Relaxed structures: P21/c La2SiO5(010) on F-43m ZnTe(110)

3 cells of La2SiO5(010) on 7 of ZnTe(110), with [10-1] along [1-1-4]; the film is strained by +3.9% and −4.7% in the plane and +0.5% along its normal. The learned potential PET-MAD placed the film on the substrate, for up to three pairs of terminations. DFT then relaxed up to 6 Å on each side of the interface, with the rest of the substrate held and the rest of the film rigid, and the same atoms of each slab alone.

The strained slab of P21/c La2SiO5(010) alone (60 La, 150 O and 30 Si atoms), relaxed in r2SCAN+rVV10:
240
Lattice="4.303 12.1707 0 -12.909 6.0853 0 0 0 32" pbc="T T F"
O -6.095 7.155 6.735
O -8.954 13.218 6.75
O 1.091 13.217 6.747
O -11.114 11.148 7.348
O -1.061 11.146 7.349
O -0.805 2.288 7.399
La -0.462 4.593 7.397
O -8.215 5.095 7.426
O -3.681 8.376 7.391
La -3.316 10.673 7.395
O -6.542 14.456 7.399
La -6.168 16.756 7.429
O -10.421 6.834 7.632
O -0.384 6.831 7.649
O -3.252 12.906 7.656
Si -2.153 1.493 7.84
Si -5.028 7.579 7.832
Si -7.891 13.662 7.84
La -8.163 7.418 7.892
La 1.888 7.391 7.914
La -0.976 13.475 7.91
O -6.247 3.496 8.256
O -9.114 9.618 8.271
O 0.932 9.601 8.265
Si -7.504 4.398 8.729
Si -10.401 10.511 8.678
Si -0.349 10.499 8.677
O -3.091 2.376 8.894
O -4.378 6.449 8.855
O -5.964 8.449 8.897
O -7.248 12.537 8.878
O 2.799 12.543 8.878
O -8.822 14.55 8.895
O -1.861 4.952 9.249
La -2.055 7.344 9.165
La -12.09 7.351 9.165
O -4.734 11.024 9.249
La -4.92 13.422 9.173
O -7.587 17.125 9.251
O 1.181 3.69 9.374
O -1.685 9.771 9.368
O -4.551 15.843 9.394
La -4.322 4.255 9.63
La -7.166 10.336 9.629
La 2.866 10.34 9.623
O -9.902 11.709 9.666
O 0.161 11.688 9.67
O -6.94 5.514 9.772
O -8.212 8.19 10.395
O 1.834 8.217 10.411
O -1.038 14.289 10.407
La -5.729 7.243 11.041
La -8.604 13.335 11.034
La 1.438 13.335 11.031
O -10.384 6.734 11.127
O -0.339 6.739 11.12
O -3.211 12.82 11.124
O -0.467 1.914 11.213
La -0.597 4.272 11.175
O -3.337 7.997 11.212
La -3.46 10.353 11.174
O -6.21 14.078 11.22
La -6.334 16.438 11.186
Si -9.048 7.546 11.602
Si 0.994 7.55 11.602
Si -1.877 13.633 11.604
O -2.937 3.408 11.652
O -5.803 9.495 11.652
O -8.671 15.581 11.652
O -4.713 5.194 11.916
O -7.592 11.268 11.909
O 2.452 11.272 11.909
O -7.949 6.731 12.49
O 2.091 6.731 12.49
O -0.777 12.816 12.49
O -9.656 8.565 12.742
O 0.384 8.565 12.742
O -2.485 14.651 12.742
Si -3.564 4.393 12.8
Si -6.433 10.478 12.8
Si 3.608 10.478 12.8
O 0.81 3.948 13.141
La -11.963 7.678 13.133
La -1.923 7.678 13.133
O -2.058 10.034 13.141
La -4.791 13.764 13.133
O -4.927 16.119 13.141
O -2.224 5.239 13.23
O -5.092 11.325 13.23
O -7.961 17.41 13.23
La -6.853 4.752 13.357
La -9.721 10.837 13.357
La 0.319 10.837 13.357
O -4.322 3.752 14.059
O -5.756 6.794 14.107
O -7.191 9.837 14.059
O 2.849 9.837 14.059
O -8.625 12.879 14.107
O 1.415 12.879 14.107
La -8.288 7.795 14.81
La 1.752 7.795 14.81
La -1.116 13.881 14.81
O -0.792 2.198 14.935
O -3.66 8.283 14.935
O -6.529 14.369 14.935
La -0.487 4.635 15.034
O -10.664 6.991 15.027
O -0.624 6.991 15.027
La -3.356 10.72 15.034
O -3.492 13.076 15.027
La -6.224 16.805 15.034
Si -2.13 1.35 15.367
O -8.218 5.525 15.425
O 1.822 5.525 15.425
Si -4.999 7.436 15.367
O -1.046 11.61 15.425
Si -7.868 13.521 15.367
O -6.516 3.686 15.677
O -9.385 9.771 15.677
O 0.656 9.771 15.677
O -3.235 2.164 16.261
O -6.104 8.249 16.261
O -8.973 14.335 16.261
O -4.394 6.415 16.509
O -7.263 12.501 16.509
O 2.777 12.501 16.509
Si -7.621 4.503 16.568
Si -10.49 10.588 16.568
Si -0.449 10.588 16.568
O -1.951 4.947 16.907
La -12.129 7.302 16.899
La -2.088 7.302 16.899
O -4.819 11.033 16.907
La -4.957 13.387 16.899
O -7.688 17.118 16.907
O 1.077 3.659 16.996
O -1.791 9.745 16.996
O -4.66 15.83 16.996
La -4.332 4.144 17.125
La -7.201 10.229 17.125
La 2.84 10.229 17.125
O -6.862 5.142 17.829
O -9.731 11.227 17.829
O 0.309 11.227 17.829
O -8.295 8.188 17.878
O 1.745 8.188 17.878
O -1.123 14.273 17.878
La -5.765 7.186 18.58
La -8.634 13.271 18.58
La 1.406 13.271 18.58
O -10.396 6.702 18.705
O -0.356 6.702 18.705
O -3.224 12.787 18.705
O -0.514 1.908 18.795
La -0.653 4.261 18.803
O -3.383 7.994 18.795
La -3.522 10.346 18.803
O -6.252 14.079 18.795
La -6.39 16.432 18.803
Si -9.055 7.546 19.136
Si 0.985 7.546 19.136
Si -1.883 13.632 19.136
O -2.961 3.371 19.195
O -5.83 9.456 19.195
O -8.698 15.542 19.195
O -4.667 5.209 19.443
O -7.536 11.294 19.443
O 2.504 11.294 19.443
O -7.956 6.697 19.993
O 2.084 6.697 19.993
O -0.785 12.782 19.993
Si -3.542 4.418 20.33
O -9.65 8.553 20.275
O 0.39 8.553 20.275
Si -6.41 10.504 20.33
Si 3.63 10.504 20.33
O -2.478 14.639 20.275
O 0.809 3.974 20.734
La -11.99 7.691 20.696
La -1.95 7.691 20.696
O -2.06 10.06 20.734
La -4.819 13.776 20.696
O -4.929 16.145 20.734
O -2.188 5.227 20.75
O -5.056 11.313 20.75
O -7.925 17.398 20.75
La -6.845 4.724 20.887
La -9.713 10.81 20.887
La 0.327 10.81 20.887
O -4.337 3.833 21.596
O -7.205 9.918 21.596
O 2.835 9.918 21.596
O -5.764 6.8 21.651
O -8.633 12.885 21.651
O 1.407 12.885 21.651
La -8.245 7.702 22.238
La 1.795 7.702 22.238
La -1.074 13.788 22.238
O -0.835 2.241 22.498
O -3.704 8.327 22.498
O -6.573 14.412 22.498
O -10.767 7.004 22.67
O -0.727 7.004 22.67
O -3.596 13.089 22.67
La -0.427 4.623 22.777
La -3.295 10.708 22.777
La -6.164 16.794 22.777
Si -2.216 1.424 22.935
Si -5.084 7.51 22.935
Si -7.953 13.595 22.935
O -6.517 3.521 23.051
O -8.092 5.525 23.123
O 1.948 5.525 23.123
O -9.386 9.606 23.051
O 0.654 9.606 23.051
O -0.921 11.611 23.123
O -3.412 2.241 23.667
O -6.281 8.326 23.667
O -9.149 14.412 23.667
Si -7.491 4.338 24.123
O -4.407 6.551 24.064
Si -10.36 10.423 24.123
Si -0.319 10.423 24.123
O -7.276 12.636 24.064
O 2.764 12.636 24.064
La -4.327 4.292 24.272
La -7.195 10.377 24.272
La 2.845 10.377 24.272
O -2.067 5.077 24.424
La -12.223 7.318 24.423
La -2.183 7.318 24.423
O -4.936 11.162 24.424
La -5.051 13.403 24.423
O -7.805 17.247 24.424
O 1.184 3.519 24.459
O -1.685 9.604 24.459
O -4.553 15.689 24.459
O -6.466 4.675 25.29
O -9.335 10.76 25.29
O 0.706 10.76 25.29
